Relaxed structures: amorphous Si71Ca21Al8 oxide

A learned potential made each cell by melting and quenching, and DFT then relaxed it at 0 K.

A cell of the glass, with its volume free (Al2Ca8O63Si26), relaxed in r2SCAN+rVV10:
99
Lattice="11.0126 0 0 0 11.0126 0 0 0 11.0126" pbc="T T T"
O 10.615 8.377 0.048
O 1.952 4.673 0.1
O 9.417 5.931 0.118
Si 2.76 1.409 0.305
Ca 6.392 1.415 0.367
O 2.323 7.786 0.422
Ca 6.808 6.524 0.515
O 8.598 0.769 0.642
O 4.533 6.449 0.676
O 2.251 10.897 0.692
O 4.152 1.939 0.806
O 1.426 2.205 0.884
Si 10.047 7.177 0.958
Si 0.968 3.782 1.085
Ca 4.532 4.154 1.289
O 8.756 7.681 1.748
O 10.785 10.932 1.689
O 0.302 6.834 1.908
Si 1.714 7.673 1.895
Si 9.191 0.309 2.035
O 6.319 8.456 2.004
Si 1.353 10.675 2.026
O 10.622 3.778 2.114
O 6.421 2.946 2.334
O 2.011 4.164 2.415
O 1.545 9.153 2.545
O 6.598 5.558 2.613
Si 7.754 8.63 2.629
O 8.434 10.091 2.75
O 2.661 6.808 2.917
O 9.224 1.587 3.025
O 1.875 0.823 3.075
Si 9.826 3.058 3.295
Si 6.968 4.117 3.25
Ca 5.126 7.187 3.406
Si 2.348 5.282 3.492
O 8.578 3.996 3.787
O 3.898 4.86 3.877
O 7.735 7.942 4.13
Si 0.987 1.311 4.328
O 0.021 2.647 4.407
O 0.039 0.014 4.462
O 1.207 5.431 4.607
O 6.234 4.206 4.799
O 4.301 2.388 4.954
O 10.096 7.126 5.038
Si 4.623 3.994 5.123
Si 8.791 8.039 5.337
O 4.927 8.182 5.493
O 9.235 9.56 5.505
O 1.919 1.532 5.635
Si 0.168 6.069 5.697
O 3.949 10.78 5.69
Si 10.562 10.387 5.837
Si 3.544 1.322 5.909
O 4.091 4.665 6.434
O 10.295 4.936 6.351
Ca 7.939 4.964 6.371
O 0.682 9.415 6.407
Si 4.355 9.357 6.417
O 1.162 6.864 6.712
O 7.997 7.567 6.713
O 10.283 0.572 6.871
O 8.495 2.939 6.934
Ca 10.926 2.918 6.86
O 3.049 8.624 7.126
Si 1.488 8.335 7.28
O 3.727 1.746 7.438
Ca 4.552 6.504 7.477
O 5.262 9.68 7.721
O 8.086 10.045 7.884
O 6.276 5.132 8.121
Si 8.046 8.467 8.131
Al 9.319 0.144 8.275
O 1.899 3.64 8.319
Si 8.287 2.89 8.503
Si 3.156 2.644 8.644
O 9.461 7.991 8.774
O 1.07 8.45 8.83
O 9.223 1.693 9.053
O 6.78 2.662 9.062
O 8.862 4.316 9.105
O 6.801 8.148 9.132
O 0.179 5.664 9.205
O 4.331 3.551 9.279
Si 5.898 4.073 9.275
O 3.106 6.282 9.318
Si 5.582 9.365 9.307
Al 1.809 5.083 9.415
O 10.424 10.39 9.41
Si 10.67 8.799 9.514
O 2.582 1.532 9.697
O 4.383 8.4 9.849
Si 10.065 4.884 10.023
O 5.951 10.595 10.192
Si 3.611 7.191 10.612
Ca 10.636 1.285 10.732
O 10.738 3.613 10.773
O 6.212 4.489 10.781

A cell of the glass, with its volume free (Al2Ca8O63Si26), relaxed in r2SCAN+rVV10:
99
Lattice="11.2784 0 0 0 11.2784 0 0 0 11.2784" pbc="T T T"
Si 11.272 0.667 0.182
O 0.674 8.277 0.178
Si 3.12 4.51 0.38
O 9.97 6.485 0.396
Si 4.285 7.177 0.369
Ca 6.301 11.181 0.448
Si 5.396 2.745 0.718
O 1.594 0.957 0.825
O 10.543 10.696 0.808
O 10.777 1.997 1.148
O 3.078 8.01 1.058
Ca 10.863 4.43 1.301
O 7.753 7.42 1.415
O 5.196 1.413 1.517
Si 1.465 7.831 1.548
O 5.974 4.026 1.569
O 5.238 6.602 1.567
O 5.567 9.3 1.623
O 8.012 10.062 1.622
O 1.099 6.289 1.85
Si 9.269 6.997 1.828
O 3.531 4.724 1.989
Si 7.042 8.793 1.986
Si 0.944 1.886 2.058
Al 9.709 10.022 2.128
Si 5.114 5.174 2.301
O 1.255 3.394 2.439
O 9.998 8.295 2.434
O 1.395 8.959 2.688
O 9.516 5.715 2.81
Ca 3.607 9.329 2.886
O 0.969 0.95 3.36
O 7.137 8.549 3.587
Ca 1.906 5.228 3.686
O 10.12 10.672 3.691
O 5.474 5.28 3.858
O 2.992 7.192 3.974
Si 11.264 0.254 4.456
Al 10.024 5.697 4.556
Ca 0.027 8.578 4.555
Si 6.373 9.168 4.829
O 5.984 10.743 4.76
O 0.364 6.257 4.934
O 4.91 8.475 4.947
O 9.95 4.012 5.002
O 10.586 1.452 5.338
O 9.223 7.097 5.263
Si 3.685 7.471 5.358
Si 5.654 5.428 5.469
O 0.751 10.569 5.466
Si 10.711 2.953 5.923
O 6.89 6.305 5.935
O 5.056 1.618 5.952
O 4.281 6.108 6.029
Si 5.333 0.061 6.137
O 1.045 3.374 6.074
O 5.924 3.999 6.117
O 7.33 8.86 6.068
Si 8.022 7.39 6.273
O 3.913 10.627 6.409
O 2.727 8.225 6.466
Si 5.053 2.912 6.901
O 3.554 3.482 7.015
Ca 0.492 6.53 7.179
O 10.848 8.615 7.284
O 6.431 11.111 7.301
Si 2.014 3.129 7.392
Si 3.23 9.515 7.407
O 10.142 2.709 7.453
O 10.015 5.283 7.741
Ca 0.25 11.197 7.668
O 8.436 7.539 7.828
O 1.877 1.716 8.062
Si 9.565 8.639 8.232
O 4.518 8.913 8.219
O 8.922 10.176 8.156
O 5.757 2.588 8.326
O 1.601 4.436 8.37
O 2.125 10.124 8.351
Si 9.682 3.923 8.467
Si 7.452 10.776 8.5
O 8.178 3.543 8.984
O 7.679 0.928 9.248
Si 7.049 2.437 9.302
O 6.731 9.742 9.534
Si 0.784 4.7 9.733
O 0.492 6.31 9.737
Si 5.12 9.334 9.66
O 9.959 8.323 9.773
Ca 2.56 0.528 9.901
O 0.179 0.631 9.901
O 10.656 3.887 9.857
O 4.471 10.634 10.33
O 5.098 7.971 10.534
Si 10.903 7.385 10.654
O 6.525 2.507 10.826
O 3.622 5.862 10.921
O 1.593 4.261 11.092
O 3.998 3.218 11.214

A cell of the glass, with its volume free (Al2Ca8O63Si26), relaxed in r2SCAN+rVV10:
99
Lattice="11.2589 0 0 0 11.2589 0 0 0 11.2589" pbc="T T T"
O 0.651 0.544 0.094
Si 9.2 9.384 0.143
O 3.228 11.094 0.125
O 4.636 2.776 0.357
Si 9.775 4.669 0.927
Si 1.879 0.07 1.058
O 6.689 4.54 1.074
O 9.466 3.194 1.243
O 0.175 5.04 1.311
Ca 7.072 6.656 1.265
Si 5.844 3.259 1.412
O 3.661 5.695 1.439
Ca 2.375 3.556 1.829
O 9.267 9.375 1.758
O 1.516 9.885 1.754
O 6.55 1.882 1.86
O 9.331 5.985 1.915
Ca 4.632 0.691 2.02
O 2.263 1.163 2.167
O 0.376 7.579 2.24
Si 10.909 6.169 2.445
O 5.59 7.292 2.625
O 4.747 3.496 2.677
Si 4.147 6.686 2.716
O 3.005 7.842 2.676
Si 1.587 8.578 2.689
Ca 8.553 2.202 2.945
O 10.013 0.432 3.014
Si 9.211 10.326 3.09
O 7.606 10.608 3.343
O 10.967 5.656 3.938
O 1.911 3.344 3.965
O 4.008 5.646 3.979
Ca 0.53 1.494 4.132
Si 4.887 4.285 4.097
O 5.063 11.154 4.117
O 1.402 9.03 4.242
O 6.451 4.629 4.374
O 9.748 9.423 4.365
O 10.074 3.147 4.481
Si 6.601 11.131 4.507
O 7.182 1.369 4.934
Si 10.236 4.647 5.017
O 4.347 3.249 5.196
Si 2.714 3.003 5.329
O 8.772 5.343 5.331
O 1.747 6.657 5.598
O 2.397 1.464 5.684
Si 7.297 4.859 5.738
Si 1.627 8.267 5.697
Si 10.482 9.769 5.755
O 11.035 0.044 5.949
O 6.798 10.24 5.874
Ca 3.687 10.989 6.099
O 11.134 4.856 6.349
O 0.124 8.589 6.367
Si 7.271 1.9 6.493
O 7.364 3.479 6.546
O 2.337 4.093 6.463
Si 1.404 5.397 6.624
O 2.698 9.022 6.581
O 6.519 5.838 6.767
O 7.732 8.049 6.926
O 9.307 10.028 6.941
Si 7.715 9.629 7.034
O 8.572 1.33 7.193
O 5.897 1.397 7.226
Al 10.012 0.473 7.371
Si 7.019 6.92 7.836
O 1.58 5.909 8.107
O 4.047 0.146 8.493
O 7.297 10.18 8.467
O 5.797 7.623 8.618
Si 5.154 1.316 8.667
Ca 1.518 7.993 8.848
O 8.102 6.368 8.894
O 10.591 0.561 8.967
O 4.406 2.682 9.027
O 1.452 10.333 9.326
O 10.746 7.098 9.392
O 3.63 8.876 9.449
Al 3.14 10.528 9.71
O 6.232 0.866 9.83
Si 9.328 6.704 9.907
Si 5.061 8.323 9.868
Ca 0.828 5.111 9.996
Si 6.921 10.667 9.955
Si 0.151 10.974 10.044
O 4.309 4.996 10.194
Si 3.838 3.452 10.336
O 5.869 9.576 10.52
O 10.569 9.699 10.633
O 2.279 3.443 10.703
O 9.521 5.248 10.687
O 2.273 6.712 10.678
O 8.677 7.874 10.952
O 8.171 10.574 10.957
Si 3.694 6.183 11.126
O 4.948 7.265 11.086
